Relaxed structures from a DFT study of interstitial H near the interface of amorphous Al2O3 on amorphous InGa3Zn2O8

They can include metastable forms and reference structures, such as a clean host or a free molecule. Learned potentials proposed many of the starting structures, and made any amorphous part.

A periodic cell (Al52Ga30HIn10O158Zn20, charge +1), relaxed in r2SCAN:
271
Lattice="11 0 0 0 11 0 0 0 25.3497" pbc="T T T"
Ga 8.351 3.889 0.227
O 7.852 9.38 0.242
O 0.273 9.913 0.299
In 2.513 3.91 0.431
Zn 7.54 0.333 0.707
Zn 3.594 0.679 0.683
O 5.61 7.207 0.77
Ga 9.576 9.099 0.93
Ga 5.537 5.245 0.967
Ga 3.425 7.347 1.024
O 5.782 3.198 1.218
O 3.677 5.473 1.181
O 8.936 5.451 1.155
In 10.963 6.194 1.23
O 1.501 7.729 1.212
O 8.972 2.806 1.615
O 2.976 2.297 1.68
Zn 10.921 2.882 1.691
O 3.281 10.111 1.745
O 0.354 0.999 1.786
Zn 1.43 9.707 1.913
O 8.976 10.559 2.147
O 6.264 0.358 2.188
O 0.757 4.486 2.339
O 9.854 7.796 2.329
Ga 6.02 2.098 2.627
Zn 8.285 6.406 2.739
O 5.992 5.506 2.818
O 3.913 7.822 2.812
O 7.256 7.988 3.147
Ga 10.274 0.387 3.17
Zn 8.679 3.66 3.266
Ga 5.61 7.286 3.344
Ga 2.792 2.011 3.457
Ga 3.84 9.871 3.465
In 7.28 10.011 3.461
O 0.363 9.836 3.615
O 4.623 2.54 3.871
Zn 4.733 4.57 3.886
O 0.943 6.738 3.926
O 7.25 2.457 3.974
Ga 10.69 8.079 3.961
Ga 1.242 4.835 4.084
O 2.848 0.352 4.151
O 9.975 1.862 4.314
O 8.738 5.236 4.278
Zn 2.786 7.158 4.363
O 5.414 9.784 4.399
O 1.729 2.962 4.58
O 3.095 5.222 4.713
O 8.641 10.681 4.935
O 2.962 8.929 5.084
Zn 1.588 10.341 5.139
Ga 8.281 1.516 5.239
O 5.183 7.237 5.198
Ga 5.487 2.442 5.556
O 5.885 4.266 5.614
O 10.018 8.003 5.647
Zn 10.716 2.898 5.843
O 0.498 4.707 5.839
Ga 4.657 8.889 5.986
In 7.804 4.986 6.136
O 6.639 1.14 6.152
Zn 4.802 5.85 6.403
O 8.716 2.888 6.543
In 2.427 3.885 6.524
Zn 10.725 6.338 6.58
O 4.044 2.485 6.741
In 9.088 9.561 6.683
O 0.517 10.325 6.692
O 4.562 10.479 7.019
O 7.062 9.133 7.195
O 0.951 2.471 7.439
O 9.133 5.756 7.459
O 1.284 7.081 7.499
Ga 6.342 10.815 7.485
O 6.292 5.884 7.725
Zn 1.511 0.6 7.753
O 3.596 5.147 7.767
O 4.234 8.063 7.819
Ga 0.821 8.782 7.769
O 8.76 0.236 8.077
Ga 4.431 1.944 8.442
In 8.075 2.236 8.506
O 10.093 8.93 8.523
O 6.147 1.283 8.721
Zn 2.833 6.784 8.724
Ga 3.87 9.809 8.679
In 6.191 7.809 8.773
O 3.148 0.763 8.896
O 2.026 9.569 8.869
Ga 5.248 4.902 8.967
Ga 0.36 2.764 9.203
Zn 8.857 5.239 9.253
O 9.64 3.294 9.512
O 7.078 4.094 9.467
O 5.57 9.79 9.551
O 0.228 0.895 9.687
O 4.469 3.321 9.671
O 1.6 3.969 9.838
Ga 9.591 10.917 9.752
O 4.815 6.379 10.001
O 7.804 7.291 9.961
Ga 9.511 7.955 9.975
Zn 1.906 0.065 10.354
H 7.108 3.958 10.44
O 10.098 6.285 10.409
O 8.239 1.06 10.539
Zn 6.324 0.293 10.577
O 2.094 6.966 10.634
Ga 3.05 3.347 10.853
O 9.774 9.516 11.026
In 0.767 5.422 11.227
O 3.029 9.812 11.27
O 2.438 1.735 11.506
In 9.215 2.568 11.723
Zn 7.856 6.342 11.771
Ga 4.423 6.402 11.808
Ga 2.199 8.331 11.905
O 5.323 1.051 12.049
O 3.531 4.688 12.047
O 10.987 3.582 12.078
O 8.111 4.422 12.065
O 6.085 6.93 12.416
Zn 3.706 0.144 12.514
O 10.316 1.032 12.829
Ga 1.095 1.5 12.814
Ga 9.863 9.139 12.881
O 3.492 7.516 12.996
O 8.511 7.86 12.968
O 0.637 8.362 13
O 0.692 5.674 13.317
Ga 6.19 1.859 13.421
O 2.007 0.016 13.491
O 8.04 2.107 13.607
Ga 6.749 8.263 13.558
O 5.986 3.674 13.659
Zn 4.106 4.133 13.778
Al 7.818 4.099 13.807
O 6.574 10.062 13.779
Al 0.181 4.085 13.87
O 1.394 2.784 14.024
Al 0.733 7.1 14.294
O 9.719 10.036 14.474
Ga 9.455 0.945 14.607
O 9.529 4.035 14.56
O 7.506 5.628 14.759
Al 3.77 7.532 14.844
O 4.217 5.724 15.001
O 5.524 1.371 15.124
O 5.785 7.633 15.098
O 3.43 9.33 15.111
Al 2.059 10.481 15.152
O 2.119 6.854 15.296
O 10.356 7.303 15.337
Al 6.492 10.855 15.328
O 3.319 3.452 15.518
Al 5.893 5.806 15.617
Al 8.792 6.511 15.712
Al 1.521 2.531 15.811
O 0.845 4.32 15.814
O 8.08 0.395 15.921
O 10.571 1.931 15.868
Al 2.551 5.163 15.853
O 2.339 0.972 16.039
Al 9.987 9.009 15.988
O 0.729 9.666 16.037
O 8.293 8.23 16.085
Al 4.824 2.716 16.174
Al 9.846 3.586 16.369
O 5.862 4.143 16.466
O 5.786 9.816 16.535
Al 6.634 8.226 16.751
Al 4.122 9.376 16.765
O 9.043 5.202 16.912
O 8.156 2.892 16.952
O 4.111 7.658 17.023
O 6.741 6.384 17.173
Al 7.376 4.444 17.364
Al 8.041 1.234 17.488
O 2.646 5.316 17.6
O 4.393 1.971 17.67
O 2.965 10.224 17.658
O 1.633 2.601 17.757
Al 1.217 9.649 17.773
Al 2.768 1.053 17.918
O 10.265 9.146 18.086
O 10.41 3.498 18.183
Al 2.937 6.988 18.154
O 1.482 7.982 18.239
O 6.617 0.639 18.34
Al 1.29 4.356 18.369
O 9.451 0.843 18.483
Al 0.011 1.832 18.531
O 6.937 8.553 18.476
O 0.989 0.243 18.574
O 0.218 5.751 18.596
Al 7.34 6.849 18.941
Al 9.558 5.079 18.956
Al 10.843 7.457 18.96
O 7.604 4.802 19.085
O 9.088 6.888 19.077
Al 5.22 1.583 19.223
Al 9.543 10.273 19.344
Al 6.465 10.082 19.392
O 3.479 0.967 19.676
O 4.809 9.373 19.651
O 3.543 6.812 19.781
O 6.05 2.933 20.142
O 1.982 4.26 20.082
O 6.047 6.458 20.096
O 0.565 1.926 20.243
O 8.051 10.106 20.233
Al 1.081 0.177 20.475
Al 6.23 4.72 20.538
O 5.792 0.481 20.633
Al 4.992 7.851 20.641
O 2.197 9.766 20.597
O 9.874 4.722 20.68
O 0.272 7.523 20.683
Al 3.876 10.502 20.682
Al 3.029 5.517 20.839
O 10.536 10.342 20.767
Al 1.394 3.046 21.259
O 4.457 4.626 21.409
Al 6.654 1.833 21.494
Al 0.125 5.852 21.545
Al 1.816 8.173 21.54
O 6.337 8.604 21.617
O 1.879 6.268 21.939
O 3.678 8.203 21.895
Al 7.696 9.589 21.898
O 8.335 2.36 21.977
O 7.271 4.898 22.042
Al 8.957 4.226 22.15
O 1.091 0.432 22.274
O 2.771 2.464 22.268
O 0.493 3.992 22.405
O 4 10.943 22.496
Al 10.714 10.198 22.592
Al 4.212 3.411 22.677
O 9.186 9.075 22.724
O 9.86 6.049 22.779
O 7.189 0.118 22.861
O 5.703 2.475 22.857
O 0.907 8.854 23.048
Al 2.564 0.836 23.055
Al 8.529 1.379 23.47
Al 6.651 5.78 23.458
O 5.077 6.404 23.479
Al 4.281 7.923 23.5
Al 5.459 10.815 23.537
Al 9.317 7.49 23.556
O 10.028 0.492 23.889
O 9.318 3.772 23.948
Al 0.083 3.977 24.08
O 7.651 7.126 24.061
O 5.45 9.156 24.163
O 4.1 3.504 24.44
O 2.148 0.563 24.711
O 2.955 8.031 24.661
Al 5.753 2.613 24.778
O 6.686 4.589 24.84
Al 1.129 8.409 24.793
O 5.173 0.878 24.917
O 7.58 1.936 24.876
O 0.968 5.177 25.005
O 10.337 7.72 24.997
O 0.554 2.61 25.102
Al 6.64 8.204 25.083
Al 0.439 0.765 25.246

A periodic cell (Al52Ga30HIn10O158Zn20, net moment 1 μB), relaxed in r2SCAN:
271
Lattice="11 0 0 0 11 0 0 0 25.3497" pbc="T T T"
Ga 8.354 3.905 0.23
O 7.854 9.373 0.223
O 0.27 9.903 0.278
In 2.502 3.9 0.43
Zn 7.552 0.328 0.709
Zn 3.592 0.677 0.676
O 5.606 7.193 0.747
Ga 9.573 9.087 0.925
Ga 5.529 5.232 0.958
Ga 3.416 7.338 1.002
O 5.772 3.189 1.204
O 3.671 5.467 1.155
O 8.934 5.464 1.162
In 10.966 6.187 1.248
O 1.497 7.725 1.195
O 8.964 2.822 1.615
O 2.974 2.288 1.672
Zn 10.911 2.863 1.696
O 3.278 10.101 1.72
O 0.343 0.981 1.762
Zn 1.425 9.712 1.897
O 8.969 10.553 2.128
O 6.258 0.351 2.175
O 0.77 4.46 2.325
O 9.852 7.795 2.327
Ga 6.026 2.095 2.618
O 5.993 5.501 2.799
Zn 8.289 6.4 2.775
O 3.909 7.818 2.776
O 7.246 7.993 3.114
Ga 10.268 0.375 3.161
Zn 8.679 3.678 3.28
Ga 5.604 7.283 3.312
Ga 3.834 9.857 3.442
Ga 2.809 2.01 3.454
In 7.269 10.011 3.462
O 0.364 9.831 3.598
O 4.633 2.538 3.863
O 7.264 2.453 3.942
Zn 4.76 4.573 3.906
O 0.937 6.715 3.874
Ga 10.701 8.072 3.958
O 2.851 0.341 4.123
Ga 1.253 4.807 4.076
O 9.998 1.863 4.276
O 8.706 5.239 4.315
Zn 2.784 7.133 4.324
O 5.401 9.767 4.389
O 1.742 2.944 4.578
O 3.093 5.207 4.677
O 8.655 10.684 4.905
O 2.934 8.913 5.036
O 5.132 7.22 5.146
Zn 1.589 10.35 5.125
Ga 8.301 1.525 5.21
Ga 5.478 2.447 5.561
O 5.885 4.26 5.623
O 10.036 8.004 5.641
O 0.513 4.696 5.825
Zn 10.695 2.903 5.863
Ga 4.605 8.851 5.968
O 6.642 1.138 6.104
In 7.794 4.981 6.226
Zn 4.783 5.863 6.401
O 8.748 2.867 6.498
In 2.433 3.856 6.529
Zn 10.739 6.323 6.587
O 4.039 2.43 6.736
In 9.113 9.576 6.673
O 0.546 10.299 6.688
O 4.531 10.443 6.989
O 7.085 9.161 7.198
O 0.951 2.456 7.438
Ga 6.308 10.809 7.384
O 9.179 5.752 7.488
O 1.316 7.054 7.481
O 6.296 6.024 7.635
O 3.627 5.094 7.746
Zn 1.506 0.584 7.764
O 4.204 8.041 7.783
Ga 0.845 8.751 7.764
O 8.86 0.262 8.025
Ga 4.443 1.914 8.449
In 8.042 2.201 8.486
O 10.107 8.902 8.5
O 6.127 1.165 8.698
Zn 2.871 6.709 8.709
Ga 3.858 9.78 8.671
In 6.18 7.824 8.771
O 3.148 0.732 8.892
Ga 5.428 4.835 8.92
O 2.023 9.529 8.892
O 7.12 4.005 9.016
Ga 0.363 2.723 9.211
Zn 8.784 5.119 9.246
O 9.644 3.211 9.538
O 5.491 9.703 9.618
O 0.257 0.853 9.681
O 4.497 3.297 9.654
Ga 9.619 10.863 9.72
O 1.606 3.939 9.83
Ga 9.524 7.895 9.932
O 4.864 6.298 9.961
O 7.791 7.328 9.975
Zn 1.914 0.034 10.365
O 10.073 6.212 10.358
O 8.245 0.913 10.527
Zn 6.322 0.229 10.565
O 2.106 6.911 10.624
Ga 3.084 3.335 10.822
O 9.844 9.45 10.997
In 0.742 5.376 11.195
H 7.124 3.279 11.302
O 3.003 9.789 11.308
O 2.445 1.738 11.504
In 9.135 2.532 11.67
Zn 7.838 6.352 11.734
Ga 4.434 6.366 11.759
Ga 2.194 8.284 11.891
O 5.316 1.009 12.048
O 3.542 4.664 12.038
O 10.961 3.516 12.06
O 8.215 4.503 12.154
O 6.075 6.918 12.41
Zn 3.679 0.149 12.519
O 10.288 1.026 12.817
Ga 1.061 1.531 12.776
Ga 9.868 9.12 12.852
O 3.494 7.468 12.974
O 8.51 7.848 12.971
O 0.641 8.33 13.001
O 0.663 5.64 13.295
Ga 6.194 1.872 13.375
O 1.968 0.043 13.484
Ga 6.748 8.249 13.543
O 8.042 2.115 13.636
O 5.997 3.681 13.683
Al 0.142 4.053 13.824
Zn 4.113 4.134 13.768
Al 7.833 4.09 13.849
O 6.584 10.045 13.771
O 1.365 2.784 14.032
Al 0.722 7.063 14.278
O 9.723 10.018 14.453
Ga 9.456 0.934 14.59
O 9.54 4.032 14.596
O 7.509 5.612 14.797
Al 3.761 7.508 14.81
O 4.218 5.71 15.011
O 5.531 1.37 15.098
O 5.785 7.622 15.092
O 3.405 9.31 15.085
Al 2.036 10.475 15.126
O 2.113 6.821 15.275
O 10.359 7.283 15.338
Al 6.493 10.856 15.305
O 3.32 3.436 15.507
Al 5.889 5.799 15.627
Al 8.796 6.499 15.727
Al 1.513 2.514 15.809
O 8.084 0.378 15.914
O 10.572 1.91 15.882
O 0.85 4.298 15.879
Al 2.554 5.141 15.855
O 2.336 0.954 16.034
Al 9.986 8.998 15.96
O 0.72 9.659 16.035
O 8.298 8.219 16.091
Al 4.831 2.704 16.155
Al 9.869 3.579 16.38
O 5.858 4.134 16.482
O 5.777 9.816 16.513
Al 6.629 8.226 16.737
Al 4.112 9.368 16.729
O 9.049 5.195 16.935
O 8.164 2.884 16.954
O 4.112 7.656 17.016
O 6.736 6.383 17.181
Al 7.378 4.432 17.365
Al 8.05 1.222 17.475
O 2.66 5.31 17.603
O 4.399 1.954 17.653
O 2.969 10.208 17.651
O 1.639 2.577 17.762
Al 1.218 9.637 17.765
Al 2.773 1.038 17.906
Al 2.944 6.983 18.146
O 10.271 9.132 18.095
O 10.417 3.485 18.194
O 1.486 7.971 18.231
O 6.624 0.632 18.332
Al 1.281 4.347 18.336
O 9.453 0.83 18.482
Al 0.018 1.816 18.526
O 6.935 8.556 18.463
O 0.99 0.226 18.575
O 0.214 5.747 18.588
Al 7.337 6.852 18.931
Al 9.555 5.075 18.95
Al 10.842 7.452 18.951
O 7.601 4.793 19.086
O 9.084 6.884 19.083
Al 5.224 1.575 19.208
Al 9.543 10.259 19.341
Al 6.467 10.08 19.38
O 3.486 0.957 19.665
O 4.816 9.366 19.657
O 3.544 6.809 19.778
O 6.049 2.927 20.13
O 1.97 4.254 20.067
O 6.048 6.456 20.09
O 0.562 1.911 20.242
O 8.049 10.091 20.229
Al 1.078 0.164 20.472
Al 6.233 4.715 20.524
O 5.799 0.478 20.624
Al 4.993 7.843 20.641
O 2.198 9.756 20.591
O 9.872 4.714 20.674
O 0.274 7.514 20.674
Al 3.874 10.494 20.674
Al 3.024 5.505 20.821
O 10.532 10.333 20.767
Al 1.388 3.043 21.246
O 4.453 4.616 21.393
Al 6.652 1.833 21.484
Al 0.124 5.845 21.534
Al 1.816 8.162 21.533
O 6.336 8.587 21.627
O 1.88 6.256 21.93
O 3.675 8.198 21.89
Al 7.693 9.578 21.894
O 8.333 2.354 21.975
O 7.269 4.891 22.033
Al 8.957 4.223 22.146
O 1.093 0.416 22.271
O 2.768 2.458 22.254
O 0.489 3.983 22.4
O 4 10.938 22.485
Al 10.712 10.187 22.588
Al 4.207 3.407 22.667
O 9.184 9.065 22.72
O 5.702 2.474 22.846
O 9.858 6.046 22.766
O 7.186 0.105 22.856
Al 2.565 0.832 23.046
O 0.902 8.839 23.038
Al 6.648 5.771 23.45
Al 8.521 1.365 23.464
O 5.072 6.391 23.456
Al 4.281 7.912 23.492
Al 5.457 10.805 23.531
Al 9.315 7.482 23.552
O 10.024 0.485 23.876
O 9.313 3.78 23.946
Al 0.079 3.975 24.077
O 7.648 7.116 24.051
O 5.446 9.146 24.158
O 4.093 3.496 24.428
O 2.948 8.019 24.642
O 2.146 0.562 24.701
Al 5.751 2.605 24.769
O 6.686 4.582 24.831
Al 1.12 8.395 24.784
O 5.165 0.873 24.901
O 7.578 1.923 24.869
O 0.96 5.176 25.002
O 10.332 7.707 24.992
O 0.548 2.604 25.092
Al 6.641 8.197 25.076
Al 0.436 0.758 25.234

A periodic cell (Al52Ga30HIn10O158Zn20, net moment 1 μB), relaxed in r2SCAN:
271
Lattice="11 0 0 0 11 0 0 0 25.3497" pbc="T T T"
Ga 8.36 3.893 0.216
O 7.867 9.375 0.213
O 0.284 9.902 0.279
In 2.513 3.9 0.432
Zn 7.578 0.334 0.709
Zn 3.6 0.665 0.68
O 5.602 7.192 0.72
Ga 9.586 9.087 0.916
Ga 5.538 5.232 0.958
Ga 3.439 7.343 1.008
O 8.949 5.456 1.124
O 5.785 3.189 1.204
O 3.681 5.466 1.158
In 10.98 6.185 1.228
O 1.514 7.722 1.19
O 8.98 2.804 1.591
O 2.984 2.281 1.667
Zn 10.927 2.862 1.69
O 3.293 10.081 1.719
O 0.358 0.98 1.772
Zn 1.437 9.701 1.904
O 8.988 10.552 2.12
O 6.274 0.349 2.163
O 0.785 4.465 2.308
O 9.864 7.788 2.311
Ga 6.027 2.087 2.615
Zn 8.293 6.39 2.725
O 5.999 5.501 2.798
O 3.929 7.804 2.796
O 7.258 7.985 3.088
Ga 10.277 0.37 3.172
Zn 8.709 3.628 3.271
Ga 5.623 7.277 3.348
Ga 2.804 2 3.449
Ga 3.849 9.848 3.446
In 7.29 10.005 3.447
O 0.375 9.821 3.603
O 7.263 2.444 3.948
O 4.632 2.525 3.858
Zn 4.752 4.559 3.887
O 0.954 6.724 3.873
Ga 10.699 8.063 3.948
O 2.853 0.33 4.118
Ga 1.256 4.819 4.063
O 9.978 1.877 4.275
O 8.743 5.226 4.256
Zn 2.791 7.145 4.35
O 5.427 9.762 4.374
O 1.737 2.953 4.562
O 3.102 5.216 4.69
O 8.678 10.677 4.897
O 2.983 8.913 5.066
Zn 1.608 10.323 5.133
Ga 8.287 1.507 5.224
O 5.21 7.22 5.19
Ga 5.482 2.426 5.557
O 5.887 4.251 5.599
O 10.025 7.985 5.63
Zn 10.713 2.898 5.833
O 0.5 4.707 5.809
Ga 4.684 8.876 5.977
O 6.643 1.115 6.121
In 7.815 4.973 6.127
Zn 4.815 5.837 6.402
O 8.725 2.879 6.519
In 2.426 3.887 6.52
Zn 10.732 6.326 6.579
O 4.031 2.466 6.727
In 9.088 9.543 6.665
O 0.539 10.312 6.688
O 4.577 10.471 7.001
O 7.053 9.11 7.154
O 0.943 2.478 7.424
O 9.142 5.748 7.458
O 1.288 7.069 7.496
Ga 6.363 10.806 7.479
Zn 1.518 0.615 7.721
O 6.306 5.867 7.718
O 3.605 5.139 7.763
O 4.246 8.047 7.791
Ga 0.831 8.774 7.772
O 8.722 0.213 8.059
Ga 4.423 1.929 8.43
In 8.068 2.237 8.494
O 10.097 8.929 8.521
O 6.139 1.274 8.709
Zn 2.843 6.779 8.717
Ga 3.878 9.794 8.653
In 6.202 7.796 8.754
O 3.138 0.74 8.878
O 2.047 9.512 8.891
Ga 5.259 4.888 8.966
Ga 0.354 2.752 9.191
Zn 8.857 5.227 9.248
O 9.635 3.288 9.517
O 7.073 4.105 9.496
O 5.573 9.773 9.538
O 0.221 0.878 9.67
O 4.465 3.305 9.665
Ga 9.581 10.896 9.733
O 1.597 3.956 9.836
O 4.815 6.375 9.989
O 7.806 7.29 9.963
Ga 9.518 7.944 9.97
Zn 1.893 0.032 10.33
O 10.096 6.274 10.421
O 8.236 1.04 10.535
H 7.101 3.96 10.468
Zn 6.325 0.281 10.563
O 2.119 6.944 10.65
Ga 3.049 3.334 10.844
O 9.78 9.5 11.03
In 0.771 5.408 11.219
O 3.023 9.809 11.285
O 2.438 1.72 11.502
In 9.209 2.555 11.706
Zn 7.856 6.328 11.758
Ga 4.411 6.397 11.79
Ga 2.199 8.324 11.906
O 5.328 1.042 12.048
O 3.535 4.675 12.043
O 10.986 3.564 12.08
O 8.116 4.412 12.082
O 6.08 6.91 12.415
Zn 3.694 0.16 12.497
O 10.311 1.026 12.838
Ga 1.09 1.495 12.802
Ga 9.861 9.121 12.877
O 3.494 7.505 13.002
O 8.512 7.835 12.986
O 0.64 8.349 13.011
O 0.702 5.655 13.321
Ga 6.195 1.846 13.418
O 2.002 0.016 13.496
Ga 6.746 8.245 13.548
O 8.043 2.099 13.622
O 5.988 3.659 13.681
Zn 4.109 4.123 13.768
Al 7.824 4.081 13.815
O 6.581 10.043 13.782
Al 0.178 4.068 13.857
O 1.388 2.771 14.029
Al 0.74 7.083 14.292
O 9.721 10.019 14.474
Ga 9.459 0.932 14.603
O 9.538 4.029 14.57
O 7.509 5.606 14.773
Al 3.772 7.519 14.838
O 4.219 5.71 15.006
O 5.53 1.355 15.127
O 5.789 7.617 15.1
O 3.429 9.315 15.116
Al 2.059 10.47 15.146
O 2.123 6.84 15.303
O 10.366 7.287 15.341
Al 6.497 10.84 15.326
O 3.322 3.437 15.516
Al 5.894 5.791 15.618
Al 8.8 6.495 15.706
Al 1.524 2.516 15.81
O 0.851 4.303 15.836
O 8.085 0.379 15.922
O 10.575 1.916 15.88
Al 2.557 5.147 15.852
O 2.342 0.957 16.042
Al 9.992 8.994 15.98
O 0.732 9.655 16.039
O 8.301 8.21 16.092
Al 4.829 2.703 16.167
Al 9.857 3.577 16.369
O 5.861 4.13 16.476
O 5.791 9.803 16.534
Al 6.637 8.21 16.747
Al 4.126 9.363 16.764
O 9.049 5.193 16.918
O 8.162 2.882 16.952
O 4.12 7.647 17.028
O 6.741 6.37 17.177
Al 7.38 4.434 17.361
Al 8.046 1.224 17.483
O 2.656 5.303 17.6
O 4.397 1.957 17.665
O 2.97 10.211 17.661
O 1.639 2.586 17.759
Al 1.223 9.636 17.77
Al 2.773 1.04 17.914
Al 2.942 6.976 18.149
O 10.271 9.133 18.089
O 10.416 3.488 18.184
O 1.488 7.97 18.236
O 6.623 0.626 18.336
Al 1.289 4.346 18.353
O 9.455 0.834 18.479
Al 0.017 1.82 18.522
O 6.942 8.541 18.473
O 0.991 0.231 18.57
O 0.22 5.744 18.585
Al 9.562 5.07 18.949
Al 7.344 6.838 18.937
Al 10.846 7.447 18.955
O 7.609 4.789 19.083
O 9.091 6.877 19.08
Al 5.226 1.567 19.215
Al 9.55 10.264 19.339
Al 6.47 10.067 19.39
O 4.811 9.361 19.64
O 3.482 0.955 19.673
O 3.547 6.802 19.777
O 6.059 2.916 20.131
O 1.979 4.253 20.073
O 6.049 6.444 20.089
O 0.567 1.915 20.236
O 8.059 10.101 20.225
Al 1.086 0.168 20.469
Al 6.234 4.704 20.528
O 5.796 0.467 20.625
Al 4.997 7.839 20.632
O 2.197 9.754 20.584
O 9.882 4.709 20.671
O 0.279 7.509 20.676
Al 3.877 10.485 20.674
Al 3.033 5.503 20.829
O 10.541 10.334 20.763
Al 1.397 3.037 21.249
O 4.459 4.604 21.388
Al 6.66 1.817 21.486
Al 0.133 5.838 21.54
Al 1.822 8.163 21.532
O 6.348 8.599 21.591
O 1.889 6.258 21.933
O 3.684 8.207 21.882
Al 7.704 9.582 21.889
O 8.342 2.349 21.962
O 7.276 4.885 22.029
Al 8.962 4.216 22.139
O 1.1 0.422 22.266
O 2.775 2.455 22.256
O 0.501 3.985 22.396
O 4.004 10.934 22.484
Al 10.721 10.189 22.587
Al 4.216 3.401 22.668
O 9.193 9.064 22.713
O 7.194 0.112 22.844
O 5.708 2.466 22.844
O 9.861 6.039 22.765
Al 2.572 0.828 23.048
O 0.915 8.845 23.035
Al 6.655 5.771 23.444
O 5.081 6.392 23.419
Al 8.536 1.375 23.46
Al 9.323 7.48 23.547
Al 4.29 7.912 23.485
Al 5.464 10.81 23.527
O 10.033 0.483 23.874
O 9.324 3.756 23.931
O 7.653 7.118 24.041
Al 0.089 3.964 24.073
O 5.462 9.147 24.139
O 4.103 3.498 24.427
O 2.963 8.02 24.639
O 2.155 0.553 24.701
Al 5.756 2.603 24.769
O 6.691 4.582 24.823
Al 1.138 8.398 24.781
O 5.167 0.873 24.898
O 7.581 1.924 24.86
O 0.973 5.169 24.988
O 10.348 7.709 24.98
O 0.558 2.595 25.089
Al 6.651 8.201 25.07
Al 0.448 0.753 25.242
